Relaxed crystal structures

CuPtAsSe2 (Cmc21), relaxed in r2SCAN:
{"group": "Cmc2_1", "cell": {"a": 3.889, "b": 16.488, "c": 6.072}, "sites": [["Cu", "4a", 0, 0.0508, 0], ["Pt", "4a", 0, 0.3192, 0.0122], ["As", "4a", 0, 0.2648, 0.3952], ["Se", "4a", 0, 0.0849, 0.623], ["Se", "4a", 0, 0.3831, 0.6349]]}

Cu4Te3Se (Pmn21), relaxed in r2SCAN:
{"group": "Pmn2_1", "cell": {"a": 7.935, "b": 6.818, "c": 6.961}, "sites": [["Cu", "2a", 0, 0.1445, 0], ["Cu", "2a", 0, 0.8315, 0.4759], ["Cu", "4b", 0.2374, 0.6767, 0.9997], ["Te", "2a", 0, 0.1646, 0.6377], ["Te", "4b", 0.2502, 0.6677, 0.6378], ["Se", "2a", 0, 0.8289, 0.1386]]}

Cu4Te3Se (Pmm2), relaxed in r2SCAN:
{"group": "Pmm2", "cell": {"a": 6.52, "b": 3.951, "c": 7.133}, "sites": [["Cu", "1a", 0, 0, 0.455], ["Cu", "1c", 0.5, 0, 0.4657], ["Cu", "2f", 0.2493, 0.5, 0.5267], ["Se", "1b", 0, 0.5, 0.2604], ["Te", "1d", 0.5, 0.5, 0.2342], ["Te", "2e", 0.2472, 0, 0.7636]]}

Cu4Te3Se (Pmm2), relaxed in r2SCAN:
{"group": "Pmm2", "cell": {"a": 7.633, "b": 3.797, "c": 6.237}, "sites": [["Cu", "1a", 0, 0, 0.455], ["Cu", "1c", 0.5, 0, 0.4716], ["Cu", "2f", 0.2464, 0.5, 0.4618], ["Se", "1b", 0, 0.5, 0.219], ["Te", "1d", 0.5, 0.5, 0.188], ["Te", "2e", 0.2458, 0, 0.7457]]}
